Relaxed crystal structures

Ca2FeNbO6 (P21/c), relaxed in r2SCAN:
{"group": "P2_1/c", "cell": {"a": 5.422, "b": 5.566, "c": 9.43, "beta": 124.9}, "sites": [["Ca", "4e", 0.237, 0.0498, 0.7487], ["Fe", "2a", 0, 0, 0], ["Nb", "2d", 0.5, 0, 0.5], ["O", "4e", 0.1604, 0.2027, 0.4544], ["O", "4e", 0.2511, 0.7081, 0.4521], ["O", "4e", 0.341, 0.0269, 0.2518]]}

Ca2BiMnO6 (Cmc21), relaxed in r2SCAN:
{"group": "Cmc2_1", "cell": {"a": 8.85, "b": 11.848, "c": 5.531}, "sites": [["Ca", "8b", 0.1961, 0.1058, 0], ["Bi", "4a", 0, 0.4087, 0.0122], ["Mn", "4a", 0, 0.1833, 0.4507], ["O", "4a", 0, 0.053, 0.3198], ["O", "4a", 0, 0.1829, 0.7553], ["O", "8b", 0.1524, 0.4967, 0.7516], ["O", "8b", 0.1549, 0.2452, 0.3312]]}

Ca2BiMnO6 (P21/c), relaxed in r2SCAN:
{"group": "P2_1/n", "cell": {"a": 5.492, "b": 5.679, "c": 7.855, "beta": 90.49}, "sites": [["Ca", "4e", 0.484, 0.0566, 0.2502], ["Mn", "2a", 0, 0, 0], ["Bi", "2d", 0, 0, 0.5], ["O", "4e", 0.1805, 0.2816, 0.0573], ["O", "4e", 0.7162, 0.1866, 0.9482], ["O", "4e", 0.6041, 0.4609, 0.2681]]}

Ca2BiMnO6 (P21/c), relaxed in r2SCAN:
{"group": "P2_1/c", "cell": {"a": 5.492, "b": 5.679, "c": 9.548, "beta": 124.65}, "sites": [["Ca", "4e", 0.2661, 0.0565, 0.7502], ["Bi", "2a", 0, 0, 0], ["Mn", "2d", 0.5, 0, 0.5], ["O", "4e", 0.164, 0.0392, 0.2681], ["O", "4e", 0.2679, 0.6867, 0.0518], ["O", "4e", 0.3766, 0.2185, 0.0574]]}

Ca2BiMnO6 (P21/c), relaxed in r2SCAN:
{"group": "P2_1/c", "cell": {"a": 11.005, "b": 5.668, "c": 9.659, "beta": 125.31}, "sites": [["Ca", "4e", 0.1172, 0.0585, 0.7528], ["Ca", "4e", 0.6172, 0.055, 0.7496], ["Bi", "2a", 0, 0, 0], ["Bi", "2b", 0.5, 0, 0], ["Mn", "4e", 0.7515, -0.0022, 0.4948], ["O", "4e", 0.8778, 0.2873, 0.5607], ["O", "4e", 0.6405, 0.7236, 0.4447], ["O", "4e", 0.5908, 0.179, 0.4492], ["O", "4e", 0.9263, 0.8063, 0.5566], ["O", "4e", 0.8199, 0.9628, 0.7417], ["O", "4e", 0.6947, 0.0407, 0.2768]]}
